Relaxed point defects in Cu2CdSnTe2Se2 (Fmm2)

Each is one defect in a periodic cell, named by the atoms that it adds and removes. Nearby atoms may have rearranged, and its site needn't be the most stable one. Unless it was free, the lattice is the bulk crystal's, which may come from another functional.

One Se vacancy (Cd6Cu12Se11Sn6Te12, charge -2), relaxed in r2SCAN+rVV10:
47
Lattice="-4.2546 8.5413 5.9196 -4.2546 8.5413 -5.9196 -8.5093 -8.5413 0" pbc="T T T"
Se -6.368 4.148 -4.858
Se -10.684 -0.084 -4.768
Se -10.705 4.19 -4.733
Se -6.397 8.358 -4.685
Cd -8.468 4.281 -3.261
Sn -8.618 -0.038 -3.159
Sn -8.582 8.496 -3.178
Sn -12.736 4.335 -3.104
Sn -4.39 4.824 -3.079
Cd -4.25 8.425 -3.027
Te -12.762 6.577 -1.489
Te -8.307 -2.209 -1.421
Te -8.383 2.116 -1.383
Te -4.21 2.441 -1.362
Te -8.445 6.384 -1.368
Te -8.464 10.619 -1.4
Te -12.775 2.198 -1.35
Te -3.997 6.887 -0.619
Cu -10.384 -2.876 -0.298
Cu -10.543 2.653 -0.327
Cu -2.073 1.822 -0.072
Cu -14.907 6.332 -0.092
Cu -10.652 10.588 -0.091
Cu -10.562 14.831 -0.068
Cu -10.666 6.472 -0.022
Cu -6.248 -2.161 0.141
Cu -6.26 2.104 0.111
Cu -6.398 10.633 0.141
Cu -6.409 6.514 0.196
Se -1.997 3.912 1.236
Se -6.53 4.284 1.211
Se -10.681 4.379 1.24
Se -10.748 8.554 1.23
Se -6.542 12.825 1.183
Se -6.5 -0.023 1.261
Se -6.349 8.615 1.418
Sn -12.167 -0.131 2.22
Cd -9.119 0.153 2.423
Cd -4.276 4.235 2.714
Cd -12.956 4.124 2.753
Sn -8.585 4.372 2.82
Cd -8.567 8.825 2.812
Te -12.769 1.869 4.327
Te -4.21 6.487 4.323
Te -8.565 2.138 4.461
Te -8.469 6.545 4.53
Cu -10.736 2.052 5.839

One Te vacancy (Cd6Cu12Se12Sn6Te11, charge -2), loosely relaxed in r2SCAN+rVV10:
47
Lattice="-4.2546 8.5413 5.9196 -4.2546 8.5413 -5.9196 -8.5093 -8.5413 0" pbc="T T T"
Cu -10.353 2.362 -5.567
Se -11.359 0.313 -5.305
Se -6.281 4.21 -4.759
Se -6.585 8.4 -4.667
Se -10.635 4.44 -4.582
Sn -8.771 -0.421 -3.607
Sn -4.222 4.346 -3.164
Cd -4.335 8.661 -3.199
Cd -8.413 4.061 -3.089
Sn -12.762 4.336 -3.063
Sn -8.661 8.493 -3.099
Te -8.469 1.765 -1.567
Te -8.445 10.735 -1.475
Te -8.459 -2.464 -1.407
Te -4.135 2.159 -1.434
Te -8.43 6.323 -1.389
Te -4.167 6.482 -1.391
Te -12.711 2.188 -1.32
Te -12.726 6.49 -1.291
Cu -6.369 2.093 -0.143
Cu -10.557 14.856 -0.057
Cu -10.534 -2.165 0.023
Cu -6.377 -2.085 -0.038
Cu -10.491 2.026 -0.033
Cu -6.289 6.444 0.027
Cu -14.965 6.56 -0.047
Cu -10.551 10.601 -0.032
Cu -10.541 6.349 0.06
Cu -6.373 10.718 0.054
Cu -2.477 2.057 0.457
Se -6.41 0.021 1.148
Se -6.488 4.239 1.086
Se -10.555 -4.318 1.212
Se -10.747 -0.046 1.215
Se -10.595 4.158 1.185
Se -14.918 4.356 1.175
Se -10.528 8.505 1.169
Se -6.197 8.579 1.207
Cd -8.592 0.038 2.714
Sn -8.512 4.306 2.749
Cd -4.329 4.4 2.658
Cd -8.398 8.539 2.652
Cd -12.755 3.819 2.847
Sn -12.73 0.623 2.938
Te -4.282 6.606 4.331
Te -8.47 6.429 4.529
Te -8.495 2.187 4.551

One Cu vacancy (Cd6Cu11Se12Sn6Te12, charge -1), relaxed in r2SCAN+rVV10:
47
Lattice="-4.2546 8.5413 5.9196 -4.2546 8.5413 -5.9196 -8.5093 -8.5413 0" pbc="T T T"
Se -10.551 -0.027 -4.794
Se -6.351 4.234 -4.759
Se -10.779 4.256 -4.801
Se -6.451 8.534 -4.757
Cd -12.718 0.037 -3.264
Cd -8.613 4.278 -3.275
Sn -8.562 -0.021 -3.172
Sn -12.763 4.328 -3.168
Sn -4.286 4.294 -3.157
Sn -8.516 8.556 -3.157
Te -8.474 -2.129 -1.388
Te -8.478 2.141 -1.423
Te -12.747 2.169 -1.421
Te -4.186 2.158 -1.395
Te -12.765 6.443 -1.392
Te -8.503 6.399 -1.418
Te -4.23 6.443 -1.409
Te -8.516 10.692 -1.395
Cu -2 2.11 -0.064
Cu -10.708 10.663 -0.085
Cu -10.612 -2.145 0.017
Cu -10.611 2.109 -0.003
Cu -6.338 2.122 -0.013
Cu -10.637 6.38 0.02
Cu -6.367 6.377 -0.018
Cu -6.377 10.631 0.003
Cu -10.611 14.924 0.008
Cu -6.357 -2.142 0.058
Cu -14.867 6.367 0.072
Se -10.585 -4.3 1.166
Se -10.729 -0.013 1.192
Se -6.346 0.003 1.189
Se -10.591 4.242 1.185
Se -6.466 4.253 1.161
Se -10.732 8.537 1.16
Se -6.334 8.499 1.174
Se -6.449 12.757 1.192
Cd -4.272 4.293 2.688
Cd -8.549 8.572 2.687
Cd -8.535 0.116 2.761
Cd -12.791 4.198 2.78
Sn -8.518 4.269 2.787
Sn -4.285 8.595 2.809
Te -8.489 6.442 4.517
Te -4.218 6.408 4.521
Te -12.546 2.102 4.614
Te -8.663 2.219 4.593

One Cd vacancy (Cd5Cu12Se12Sn6Te12, charge -2), relaxed in r2SCAN+rVV10:
47
Lattice="-4.2546 8.5413 5.9196 -4.2546 8.5413 -5.9196 -8.5093 -8.5413 0" pbc="T T T"
Cu -10.605 2.056 -5.839
Cu -6.37 6.481 -5.824
Se -10.724 4.244 -4.719
Se -6.317 4.268 -4.73
Se -10.663 -0.018 -4.637
Se -6.356 8.545 -4.589
Sn -8.564 0.015 -3.214
Cd -8.526 4.297 -3.202
Sn -8.487 8.564 -3.206
Sn -12.789 4.163 -3.09
Sn -4.261 4.404 -3.087
Te -12.78 1.885 -1.596
Te -4.231 6.679 -1.585
Te -8.504 -2.11 -1.415
Te -8.504 2.129 -1.395
Te -4.198 2.195 -1.388
Te -12.766 6.385 -1.405
Te -8.482 6.444 -1.392
Te -8.475 10.696 -1.41
Cu -10.718 -2.16 -0.063
Cu -10.742 2.102 -0.093
Cu -6.254 6.386 -0.075
Cu -6.375 -2.178 -0.004
Cu -6.348 2.126 -0.005
Cu -10.633 6.363 0
Cu -10.603 10.672 -0.001
Cu -6.285 10.671 -0.035
Cu -2.107 2.054 0.085
Cu -14.863 6.461 0.058
Se -10.614 4.204 1.139
Se -6.447 4.28 1.149
Se -10.568 -4.276 1.163
Se -10.728 -0.016 1.17
Se -6.353 -0.026 1.166
Se -10.689 8.52 1.167
Se -6.332 8.514 1.173
Se -6.476 12.801 1.165
Cd -8.543 0.006 2.713
Cd -12.803 4.279 2.698
Sn -8.536 4.301 2.749
Cd -4.256 4.315 2.695
Cd -8.523 8.589 2.725
Sn -4.275 8.566 2.782
Te -12.733 2.15 4.549
Te -8.501 2.158 4.523
Te -8.467 6.433 4.539
Te -4.242 6.436 4.546

One Sn vacancy (Cd6Cu12Se12Sn5Te12, charge -4), loosely relaxed in r2SCAN+rVV10:
47
Lattice="-4.2546 8.5413 5.9196 -4.2546 8.5413 -5.9196 -8.5093 -8.5413 0" pbc="T T T"
Se -10.593 -0.017 -4.777
Se -10.722 4.238 -4.757
Se -6.351 4.242 -4.752
Se -6.482 8.516 -4.758
Sn -12.802 4.275 -3.151
Cd -8.544 4.327 -3.217
Sn -4.256 4.316 -3.16
Cd -4.283 8.561 -3.22
Sn -8.543 -0.002 -3.144
Sn -8.54 8.594 -3.146
Te -8.481 -2.22 -1.48
Te -12.756 2.147 -1.363
Te -8.482 2.171 -1.4
Te -4.217 2.159 -1.392
Te -12.755 6.442 -1.403
Te -8.441 6.448 -1.379
Te -8.473 10.771 -1.436
Te -4.208 6.434 -1.349
Cu -14.983 6.392 -0.092
Cu -10.514 14.919 -0.062
Cu -6.381 -2.167 -0.018
Cu -2.014 2.145 -0.028
Cu -6.345 2.162 0.027
Cu -10.621 6.363 0.005
Cu -10.606 10.646 -0.024
Cu -10.539 -2.06 0.059
Cu -10.603 1.974 0.052
Cu -6.334 6.522 0.132
Cu -6.415 10.56 0.097
Se -10.613 -4.266 1.183
Se -6.36 -0.024 1.163
Se -10.591 4.203 1.159
Se -6.442 4.299 1.206
Se -10.694 8.519 1.194
Se -6.449 12.802 1.152
Se -10.868 -0.04 1.269
Se -6.155 8.559 1.347
Cd -8.689 0.014 2.573
Cd -8.373 8.575 2.596
Cd -12.802 4.006 2.79
Sn -8.537 4.291 2.774
Cd -4.255 4.563 2.845
Te -12.768 1.839 4.387
Te -4.257 6.77 4.395
Te -8.504 2.126 4.508
Te -8.474 6.437 4.526
Cu -10.725 2.116 5.829

One Sn vacancy (Cd6Cu12Se12Sn5Te12, charge -2, atomic moments summing to 1.5 μB), relaxed in r2SCAN+rVV10:
47
Lattice="-4.2546 8.5413 5.9196 -4.2546 8.5413 -5.9196 -8.5093 -8.5413 0" pbc="T T T"
Se -10.586 -0.017 -4.762
Se -10.719 4.234 -4.761
Se -6.34 4.266 -4.76
Se -6.493 8.526 -4.729
Sn -8.534 -0.026 -3.151
Cd -8.544 4.341 -3.209
Cd -4.28 8.571 -3.206
Sn -12.781 4.288 -3.145
Sn -4.269 4.321 -3.142
Sn -8.557 8.607 -3.131
Te -8.485 -2.247 -1.458
Te -8.469 2.148 -1.405
Te -4.223 2.146 -1.42
Te -12.762 2.158 -1.364
Te -12.767 6.438 -1.391
Te -8.452 6.461 -1.371
Te -8.474 10.803 -1.436
Te -4.218 6.442 -1.348
Cu -10.537 14.926 -0.054
Cu -6.369 -2.161 -0.024
Cu -10.587 2.025 0.034
Cu -6.338 2.132 0.015
Cu -2.047 2.134 -0.02
Cu -14.992 6.36 -0.047
Cu -10.628 6.364 0.009
Cu -10.608 10.665 -0.022
Cu -10.541 -2.072 0.067
Cu -6.337 6.533 0.127
Cu -6.425 10.551 0.1
Se -10.583 -4.279 1.167
Se -10.785 -0.018 1.218
Se -6.354 -0.03 1.166
Se -10.588 4.216 1.176
Se -6.452 4.293 1.176
Se -10.706 8.527 1.188
Se -6.468 12.783 1.165
Se -6.126 8.555 1.347
Cd -8.646 0.025 2.625
Cd -8.377 8.578 2.555
Cd -12.791 3.969 2.767
Sn -8.522 4.291 2.777
Cd -4.272 4.575 2.779
Te -12.8 1.745 4.39
Te -4.245 6.79 4.417
Te -8.518 2.142 4.525
Te -8.475 6.458 4.5
Cu -10.77 2.115 5.824

One Sn vacancy (Cd6Cu12Se12Sn5Te12, charge -3, atomic moments summing to 0.7 μB), relaxed in r2SCAN+rVV10:
47
Lattice="-4.2546 8.5413 5.9196 -4.2546 8.5413 -5.9196 -8.5093 -8.5413 0" pbc="T T T"
Se -10.587 -0.02 -4.756
Se -10.731 4.229 -4.75
Se -6.349 4.259 -4.757
Se -6.493 8.54 -4.722
Cd -8.552 4.34 -3.211
Cd -4.282 8.575 -3.194
Sn -8.53 -0.03 -3.15
Sn -12.806 4.269 -3.143
Sn -4.27 4.332 -3.139
Sn -8.558 8.618 -3.131
Te -8.464 -2.25 -1.492
Te -8.469 2.147 -1.426
Te -4.214 2.157 -1.403
Te -12.761 6.443 -1.405
Te -8.459 6.462 -1.372
Te -8.474 10.811 -1.439
Te -12.747 2.155 -1.343
Te -4.199 6.451 -1.33
Cu -1.995 2.128 -0.056
Cu -14.997 6.371 -0.086
Cu -6.374 -2.174 -0.008
Cu -10.511 -2.035 0.042
Cu -10.571 1.978 0.047
Cu -6.343 2.14 0.013
Cu -10.635 6.353 0.02
Cu -10.605 10.663 -0.026
Cu -10.558 14.93 -0.017
Cu -6.341 6.528 0.124
Cu -6.427 10.561 0.1
Se -10.588 -4.27 1.146
Se -6.351 -0.028 1.162
Se -10.581 4.189 1.161
Se -6.454 4.295 1.183
Se -10.706 8.527 1.181
Se -6.466 12.799 1.156
Se -10.854 -0.04 1.272
Se -6.163 8.555 1.347
Cd -8.673 0.02 2.578
Cd -8.394 8.585 2.579
Cd -12.797 3.961 2.764
Sn -8.529 4.296 2.776
Cd -4.244 4.597 2.768
Te -12.748 1.745 4.395
Te -4.282 6.8 4.436
Te -8.504 2.13 4.507
Te -8.483 6.454 4.515
Cu -10.722 2.105 5.848

One Sn vacancy (Cd6Cu12Se12Sn5Te12, charge -1, atomic moments summing to 0.7 μB), relaxed in r2SCAN+rVV10:
47
Lattice="-4.2546 8.5413 5.9196 -4.2546 8.5413 -5.9196 -8.5093 -8.5413 0" pbc="T T T"
Se -10.724 4.218 -4.758
Se -6.346 4.271 -4.759
Se -10.581 -0.031 -4.75
Se -6.503 8.526 -4.702
Sn -8.53 -0.037 -3.152
Cd -8.554 4.346 -3.202
Cd -4.278 8.577 -3.199
Sn -12.789 4.287 -3.143
Sn -4.281 4.33 -3.136
Sn -8.567 8.627 -3.116
Te -8.467 -2.268 -1.459
Te -8.465 2.138 -1.405
Te -4.214 2.145 -1.428
Te -12.752 2.16 -1.355
Te -12.774 6.438 -1.39
Te -8.46 6.466 -1.367
Te -8.471 10.836 -1.427
Te -4.218 6.448 -1.346
Cu -15.024 6.359 -0.078
Cu -6.361 -2.17 -0.006
Cu -10.53 -2.075 0.048
Cu -10.576 2.03 0.041
Cu -6.332 2.128 0.007
Cu -2.024 2.099 -0.038
Cu -10.634 6.36 0.015
Cu -10.603 10.672 -0.019
Cu -10.578 14.928 -0.023
Cu -6.34 6.537 0.13
Cu -6.42 10.566 0.099
Se -10.574 -4.296 1.141
Se -10.757 -0.029 1.204
Se -6.348 -0.029 1.162
Se -10.587 4.211 1.182
Se -6.446 4.296 1.168
Se -10.71 8.531 1.181
Se -6.476 12.795 1.161
Se -6.136 8.559 1.338
Cd -8.391 8.584 2.547
Cd -8.629 0.028 2.632
Cd -4.252 4.61 2.75
Cd -12.8 3.95 2.751
Sn -8.513 4.295 2.776
Te -12.771 1.689 4.395
Te -4.296 6.838 4.429
Te -8.514 2.145 4.524
Te -8.485 6.468 4.492
Cu -10.759 2.094 5.844

One interstitial Se atom (Cd6Cu12Se13Sn6Te12, charge -2), loosely relaxed in r2SCAN+rVV10:
49
Lattice="-4.2546 8.5413 5.9196 -4.2546 8.5413 -5.9196 -8.5093 -8.5413 0" pbc="T T T"
Cu -6.312 6.452 -5.79
Se -6.365 4.312 -4.656
Se -10.641 -0.025 -4.629
Se -6.426 8.59 -4.643
Sn -12.594 3.165 -4.018
Se -11.535 5.444 -3.372
Sn -8.54 0.045 -3.086
Sn -4.296 4.296 -3.116
Cd -8.701 4.355 -3.131
Sn -8.54 8.587 -3.108
Cd -4.311 8.645 -2.935
Te -8.428 -2.121 -1.353
Te -4.247 2.16 -1.39
Te -8.519 2.196 -1.342
Te -4.22 6.393 -1.339
Te -8.516 6.49 -1.293
Te -8.519 10.722 -1.332
Te -12.8 2.318 -1.233
Te -12.802 6.371 -1.154
Cu -6.186 -1.947 -0.199
Cu -10.568 -2.176 0.024
Cu -6.363 2.202 0.042
Cu -2.125 2.171 0.046
Cu -6.358 6.376 0.024
Cu -14.828 10.553 -0.022
Cu -10.661 10.775 0.027
Cu -10.638 2.113 0.079
Cu -6.422 10.686 0.095
Cu -14.968 6.405 0.161
Cu -10.646 6.501 0.158
Se -5.703 -4.256 0.507
Se -6.283 0.062 1.138
Se -6.29 8.527 1.133
Se -10.674 -0.05 1.196
Se -10.55 4.291 1.229
Se -6.517 4.297 1.229
Se -2.222 4.295 1.233
Se -10.737 8.653 1.25
Se -6.48 12.793 1.253
Cd -8.478 8.695 2.607
Cd -8.486 -0.263 2.718
Cd -12.76 4.295 2.721
Cd -4.329 4.296 2.746
Sn -4.25 8.521 2.747
Sn -8.544 4.283 2.89
Te -8.418 1.969 4.396
Te -8.27 6.593 4.395
Te -12.743 2.109 4.486
Te -4.238 6.436 4.569

One interstitial Se atom (Cd6Cu12Se13Sn6Te12, charge -1, atomic moments summing to 0.8 μB), loosely relaxed in r2SCAN+rVV10:
49
Lattice="-4.2546 8.5413 5.9196 -4.2546 8.5413 -5.9196 -8.5093 -8.5413 0" pbc="T T T"
Cu -10.668 2.057 -5.842
Cu -6.318 6.423 -5.828
Se -6.313 4.292 -4.674
Se -6.423 8.563 -4.675
Se -10.643 -0.043 -4.618
Sn -12.559 3.267 -3.982
Se -11.526 5.5 -3.308
Cd -8.622 4.339 -3.158
Sn -8.526 0.061 -3.09
Sn -4.269 4.264 -3.104
Sn -8.524 8.571 -3.115
Cd -4.326 8.554 -2.976
Te -8.434 -2.101 -1.364
Te -4.249 2.14 -1.371
Te -8.526 10.716 -1.357
Te -8.532 2.202 -1.34
Te -12.849 2.263 -1.32
Te -4.225 6.352 -1.314
Te -8.51 6.475 -1.304
Te -12.809 6.409 -1.143
Cu -6.21 -1.92 -0.175
Cu -10.564 -2.147 0.025
Cu -10.701 2.123 0.004
Cu -6.377 2.209 0.048
Cu -2.096 2.151 0.04
Cu -6.374 6.382 0.04
Cu -10.659 10.748 0.021
Cu -6.45 10.671 0.106
Cu -14.985 6.393 0.15
Cu -10.644 6.494 0.167
Se -5.727 -4.219 0.527
Se -6.267 8.529 1.144
Se -10.671 -0.017 1.183
Se -6.291 0.084 1.167
Se -10.552 4.281 1.202
Se -2.16 4.287 1.196
Se -6.507 4.292 1.251
Se -10.714 8.644 1.253
Se -6.456 12.79 1.251
Cd -8.47 8.679 2.628
Cd -8.503 -0.199 2.734
Cd -12.736 4.327 2.709
Cd -4.29 4.282 2.724
Sn -12.733 -0.019 2.755
Sn -8.555 4.261 2.883
Te -8.298 6.562 4.401
Te -8.475 1.986 4.473
Te -12.753 2.133 4.474
Te -4.235 6.422 4.544

One interstitial Te atom (Cd6Cu12Se12Sn6Te13, charge -2), relaxed in r2SCAN+rVV10:
49
Lattice="-4.2546 8.5413 5.9196 -4.2546 8.5413 -5.9196 -8.5093 -8.5413 0" pbc="T T T"
Se -5.703 8.493 -5.258
Se -10.538 -0.032 -4.807
Se -10.816 4.246 -4.795
Se -6.365 4.377 -4.734
Cd -8.601 4.577 -3.331
Cd -12.636 -0.01 -3.159
Sn -8.568 0.022 -3.129
Sn -4.306 4.155 -3.127
Sn -12.813 4.28 -3.136
Sn -7.122 8.501 -2.167
Te -8.672 -2.237 -1.563
Te -8.638 2.303 -1.62
Te -4.262 6.326 -1.376
Te -12.758 6.415 -1.375
Te -12.762 2.176 -1.338
Te -4.259 2.107 -1.21
Te -8.714 6.359 -1.24
Te -8.747 10.655 -1.245
Cu -1.865 2.161 -0.243
Cu -6.622 -2.226 -0.102
Cu -6.631 2.148 -0.115
Cu -10.668 -2.224 0.046
Cu -10.593 2.045 -0.009
Cu -6.453 6.314 -0.026
Cu -14.913 6.388 -0.048
Cu -6.486 10.627 -0.041
Cu -14.873 10.661 -0.002
Cu -10.776 6.373 0.211
Cu -10.785 10.715 0.248
Se -6.895 -0.039 0.927
Se -10.542 -4.403 1.098
Se -10.752 -0.065 1.137
Se -6.568 12.811 1.092
Te -4.188 0.034 1.208
Se -10.552 4.17 1.166
Se -6.494 4.18 1.162
Se -6.456 8.48 1.204
Se -10.727 8.53 1.283
Cd -12.839 4.301 2.438
Cd -4.26 3.874 2.559
Sn -4.314 8.485 2.702
Cd -8.645 0.062 2.803
Sn -8.52 4.379 2.811
Cd -8.571 8.526 2.866
Te -12.567 2.203 4.25
Te -4.08 6.192 4.194
Te -8.494 2.203 4.547
Te -8.515 6.421 4.73
Cu -6.107 6.292 5.67

One interstitial Cd atom (Cd7Cu12Se12Sn6Te12, charge +2), relaxed in r2SCAN+rVV10:
49
Lattice="-4.2546 8.5413 5.9196 -4.2546 8.5413 -5.9196 -8.5093 -8.5413 0" pbc="T T T"
Cu -10.609 2.11 -5.853
Cu -6.362 6.379 -5.836
Se -10.729 4.234 -4.747
Se -6.323 4.25 -4.71
Se -6.437 8.529 -4.739
Se -10.618 -0.041 -4.566
Sn -12.815 4.227 -3.169
Cd -8.539 4.25 -3.214
Sn -8.495 8.577 -3.152
Sn -8.478 0.016 -3.054
Sn -4.252 4.324 -3.136
Cd -4.382 8.573 -3.087
Te -4.192 2.157 -1.44
Te -12.642 6.428 -1.437
Te -8.549 6.412 -1.442
Te -8.521 10.745 -1.442
Te -8.497 -2.139 -1.345
Te -12.714 2.178 -1.324
Te -8.483 2.161 -1.336
Te -4.219 6.414 -1.33
Cu -6.321 -2.229 -0.054
Cu -6.421 6.327 -0.081
Cu -6.405 10.697 -0.054
Cu -2.114 2.093 0.015
Cu -6.303 2.164 -0.028
Cu -14.849 6.392 0.009
Cu -10.608 -2.113 0.092
Cu -10.59 2.043 0.089
Cu -10.583 6.387 0.099
Cu -10.541 10.664 0.093
Se -6.182 -0.036 1.014
Se -6.532 8.503 0.977
Se -10.583 -4.31 1.14
Se -6.472 12.812 1.138
Se -10.601 4.228 1.168
Se -6.479 4.262 1.151
Se -10.762 8.526 1.174
Se -10.778 -0.028 1.32
Cd -8.224 0.069 2.568
Cd -4.273 4.309 2.63
Sn -4.603 8.573 2.642
Sn -8.539 4.322 2.738
Cd -12.797 4.352 2.673
Cd -8.592 8.554 2.7
Cd -10.545 0.009 4.36
Te -12.776 2.15 4.478
Te -8.4 2.174 4.539
Te -8.428 6.42 4.514
Te -4.301 6.45 4.481

One interstitial Cd atom (Cd7Cu12Se12Sn6Te12, charge +1, atomic moments summing to 0.7 μB), relaxed in r2SCAN+rVV10:
49
Lattice="-4.2546 8.5413 5.9196 -4.2546 8.5413 -5.9196 -8.5093 -8.5413 0" pbc="T T T"
Cu -6.361 6.379 -5.807
Se -10.728 4.211 -4.759
Se -6.302 4.241 -4.696
Se -6.407 8.515 -4.692
Se -10.623 -0.038 -4.599
Cd -8.54 4.222 -3.248
Sn -8.512 0.005 -3.061
Sn -12.789 4.226 -3.144
Sn -4.225 4.34 -3.116
Sn -8.472 8.572 -3.125
Cd -4.329 8.569 -3.062
Te -8.587 6.365 -1.478
Te -8.554 10.785 -1.479
Te -8.472 -2.152 -1.367
Te -8.459 2.154 -1.351
Te -4.16 2.171 -1.415
Te -12.653 6.435 -1.427
Te -12.702 2.171 -1.281
Te -4.2 6.425 -1.274
Cu -6.449 6.348 -0.103
Cu -6.434 10.736 -0.075
Cu -6.316 -2.233 -0.037
Cu -6.283 2.177 -0.027
Cu -14.857 6.403 -0.023
Cu -14.863 10.618 0.019
Cu -10.552 -2.096 0.121
Cu -10.547 2.055 0.112
Cu -2.107 2.089 0.092
Cu -10.601 6.381 0.108
Cu -10.552 10.66 0.09
Se -6.808 8.533 0.861
Se -6.117 -0.028 1.014
Se -6.482 4.28 1.139
Se -10.569 -4.291 1.174
Se -10.586 4.232 1.193
Se -10.79 8.524 1.184
Se -6.446 12.823 1.158
Se -10.604 -0.014 1.343
Sn -4.707 8.572 2.469
Cd -8.156 0.058 2.568
Cd -4.279 4.375 2.633
Cd -12.778 4.281 2.715
Cd -8.65 8.558 2.745
Sn -8.518 4.31 2.755
Cd -10.654 -0.001 4.22
Te -12.8 2.115 4.509
Te -8.4 2.154 4.534
Te -8.423 6.41 4.531
Te -4.313 6.463 4.502

One interstitial Sn atom (Cd6Cu12Se12Sn7Te12, charge +2), relaxed in r2SCAN+rVV10:
49
Lattice="-4.2546 8.5413 5.9196 -4.2546 8.5413 -5.9196 -8.5093 -8.5413 0" pbc="T T T"
Cu -10.55 2.184 -5.833
Cu -6.378 6.366 -5.842
Se -10.692 4.287 -4.712
Se -6.314 4.25 -4.706
Se -6.432 8.52 -4.734
Se -10.608 -0.039 -4.524
Sn -12.802 4.216 -3.167
Cd -8.506 4.271 -3.188
Sn -4.242 4.307 -3.135
Sn -8.479 8.568 -3.138
Cd -4.399 8.566 -3.075
Sn -8.431 0.029 -3.049
Te -4.201 2.155 -1.431
Te -12.581 6.375 -1.41
Te -8.526 6.423 -1.41
Te -4.21 6.402 -1.351
Te -8.495 10.734 -1.429
Te -8.48 -2.135 -1.348
Te -12.69 2.168 -1.33
Te -8.463 2.168 -1.338
Cu -6.391 6.344 -0.073
Cu -6.376 10.656 -0.056
Cu -6.326 -2.206 -0.033
Cu -2.143 2.098 0.045
Cu -6.301 2.166 -0.015
Cu -14.809 6.311 0.046
Cu -10.599 -2.116 0.062
Cu -10.565 2.064 0.071
Cu -10.543 6.363 0.146
Cu -10.517 10.671 0.093
Se -6.162 -0.02 1.039
Se -6.478 8.494 1.01
Se -10.579 -4.295 1.14
Se -6.457 4.27 1.138
Se -10.745 -0.024 1.217
Se -10.572 4.214 1.197
Se -10.738 8.527 1.164
Se -6.449 12.746 1.172
Cd -8.248 0.067 2.532
Cd -4.266 4.286 2.632
Cd -12.775 4.334 2.693
Sn -8.498 4.358 2.744
Cd -8.562 8.568 2.688
Sn -4.526 8.581 2.676
Sn -10.519 -0.004 4.453
Te -8.338 2.226 4.517
Te -8.446 6.444 4.521
Te -4.309 6.386 4.513
Te -12.791 2.194 4.552

One interstitial Sn atom (Cd6Cu12Se12Sn7Te12, charge +1, atomic moments summing to 0.7 μB), relaxed in r2SCAN+rVV10:
49
Lattice="-4.2546 8.5413 5.9196 -4.2546 8.5413 -5.9196 -8.5093 -8.5413 0" pbc="T T T"
Cu -10.566 2.164 -5.858
Cu -6.407 6.363 -5.773
Se -6.295 4.226 -4.684
Se -10.696 4.276 -4.714
Se -6.427 8.527 -4.697
Se -10.605 -0.038 -4.558
Sn -12.792 4.231 -3.151
Cd -8.506 4.252 -3.222
Sn -8.454 0.004 -3.063
Sn -4.214 4.311 -3.119
Sn -8.469 8.564 -3.108
Cd -4.356 8.559 -3.079
Te -8.512 10.767 -1.461
Te -8.445 -2.168 -1.384
Te -8.419 2.162 -1.376
Te -4.18 2.158 -1.405
Te -12.593 6.377 -1.389
Te -8.551 6.376 -1.443
Te -12.695 2.162 -1.317
Te -4.198 6.409 -1.321
Cu -6.407 6.344 -0.091
Cu -6.398 10.687 -0.063
Cu -6.318 -2.202 -0.015
Cu -10.548 -2.088 0.046
Cu -10.527 2.082 0.02
Cu -6.284 2.173 0
Cu -14.822 6.314 0.026
Cu -2.154 2.13 0.124
Cu -10.513 10.661 0.087
Cu -10.545 6.362 0.151
Se -6.691 8.508 0.917
Se -6.123 -0.014 1.05
Se -6.459 4.279 1.142
Se -10.586 -4.241 1.175
Se -10.556 0.006 1.176
Se -10.552 4.204 1.192
Se -10.749 8.524 1.169
Se -6.416 12.752 1.195
Sn -4.601 8.574 2.531
Cd -8.204 0.056 2.554
Cd -12.735 4.248 2.718
Cd -4.278 4.364 2.655
Cd -8.6 8.568 2.724
Sn -8.488 4.336 2.759
Sn -10.635 -0.009 4.339
Te -8.344 2.21 4.532
Te -8.439 6.434 4.538
Te -12.816 2.188 4.616
Te -4.336 6.378 4.591

Se in place of one Cu atom (Cd6Cu11Se13Sn6Te12, charge +1), relaxed in r2SCAN+rVV10:
48
Lattice="-4.2546 8.5413 5.9196 -4.2546 8.5413 -5.9196 -8.5093 -8.5413 0" pbc="T T T"
Se -10.121 2.143 -5.092
Se -6.322 4.24 -4.751
Se -6.517 8.533 -4.819
Se -10.566 -0.405 -4.653
Se -10.648 4.736 -4.616
Cd -4.369 8.502 -3.263
Sn -12.818 4.335 -3.198
Sn -8.55 8.54 -3.168
Sn -8.484 -0.031 -3.097
Cd -8.435 4.27 -3.117
Sn -4.277 4.265 -3.146
Te -12.76 2.139 -1.505
Te -8.487 10.717 -1.471
Te -8.489 -2.19 -1.413
Te -4.219 2.142 -1.384
Te -12.764 6.437 -1.411
Te -8.495 6.447 -1.368
Te -4.242 6.407 -1.394
Te -8.478 2.11 -1.346
Cu -6.369 -1.828 -0.1
Cu -2.003 2.102 -0.133
Cu -14.923 6.183 -0.147
Cu -10.608 -2.169 -0.016
Cu -10.665 2.107 -0.047
Cu -6.327 2.202 0.026
Cu -10.647 6.394 0.003
Cu -6.359 6.368 0.002
Cu -6.378 10.625 -0.047
Cu -10.526 10.654 0.009
Cu -10.616 14.915 0.022
Se -10.579 -4.327 1.079
Se -10.797 -0.02 1.104
Se -10.685 4.234 1.09
Se -6.382 8.509 1.113
Se -6.55 4.286 1.201
Se -10.731 8.519 1.156
Se -6.498 12.719 1.162
Se -6.432 0.133 1.269
Cd -4.276 4.285 2.592
Cd -8.714 0.027 2.709
Cd -12.84 4.204 2.697
Sn -8.683 4.339 2.747
Sn -4.35 8.546 2.712
Cd -8.545 8.59 2.672
Te -4.296 6.38 4.438
Te -12.599 2.075 4.46
Te -8.475 6.473 4.512
Te -8.447 2.173 4.626
